Relaxed crystal structures

La3Ni3Al (Cmcm), relaxed in r2SCAN:
{"group": "Cmcm", "cell": {"a": 4.085, "b": 10.708, "c": 13.759}, "sites": [["La", "4c", 0, -0.0001, 0.25], ["La", "8f", 0, 0.2772, 0.1055], ["Ni", "4c", 0, 0.6895, 0.25], ["Ni", "8f", 0, 0.4334, 0.5842], ["Al", "4a", 0, 0, 0]]}

La3RuGe3 (C2/m), relaxed in r2SCAN:
{"group": "C2/m", "cell": {"a": 11.522, "b": 4.438, "c": 14.586, "beta": 111.99}, "sites": [["La", "4i", 0.0263, 0, 0.3803], ["La", "4i", 0.1017, 0, 0.9197], ["La", "4i", 0.2476, 0, 0.2284], ["Ru", "4i", 0.2593, 0, 0.5831], ["Ge", "4i", 0.3458, 0, 0.452], ["Ge", "4i", 0.3904, 0, 0.9253], ["Ge", "4i", 0.4409, 0, 0.7562]]}

La3RuGe3 (Cmcm), relaxed in r2SCAN:
{"group": "Cmcm", "cell": {"a": 4.35, "b": 11.182, "c": 13.797}, "sites": [["La", "4c", 0, 0.9831, 0.25], ["La", "8f", 0, 0.2712, 0.1], ["Ge", "4c", 0, 0.693, 0.25], ["Ge", "8f", 0, 0.4414, 0.5887], ["Ru", "4a", 0, 0, 0]]}

La3IrCd3 (Fd-3m), relaxed in r2SCAN:
{"group": "Fd-3m", "origin": 2, "cell": {"a": 14.701}, "sites": [["La", "48f", 0.3301, 0.125, 0.125], ["Ir", "16c", 0, 0, 0], ["Cd", "16d", 0.5, 0.5, 0.5], ["Cd", "32e", 0.2978, 0.2978, 0.2978]]}

La3PdCu3 (Imm2), relaxed in r2SCAN:
{"group": "Imm2", "cell": {"a": 3.949, "b": 4.344, "c": 19.404}, "sites": [["La", "2a", 0, 0, 0], ["La", "2a", 0, 0, 0.365], ["La", "2b", 0, 0.5, 0.1802], ["Pd", "2b", 0, 0.5, 0.6173], ["Cu", "2a", 0, 0, 0.5422], ["Cu", "2a", 0, 0, 0.8135], ["Cu", "2b", 0, 0.5, 0.7488]]}

La3IrCd3 (R-3), relaxed in r2SCAN:
{"group": "R-3", "cell": {"a": 14.871, "c": 6.198}, "sites": [["La", "18f", 0.0483, 0.1836, 0.246], ["Cd", "18f", 0.2956, 0.2331, 0.2691], ["Ir", "3a", 0, 0, 0], ["Ir", "3b", 0, 0, 0.5]]}

La3PdCu3 (Cmcm), relaxed in r2SCAN:
{"group": "Cmcm", "cell": {"a": 4.707, "b": 9.971, "c": 13.271}, "sites": [["La", "4c", 0, 0.9728, 0.25], ["La", "8f", 0, 0.2621, 0.0992], ["Cu", "4c", 0, 0.6716, 0.25], ["Cu", "8f", 0, 0.4453, 0.5861], ["Pd", "4a", 0, 0, 0]]}
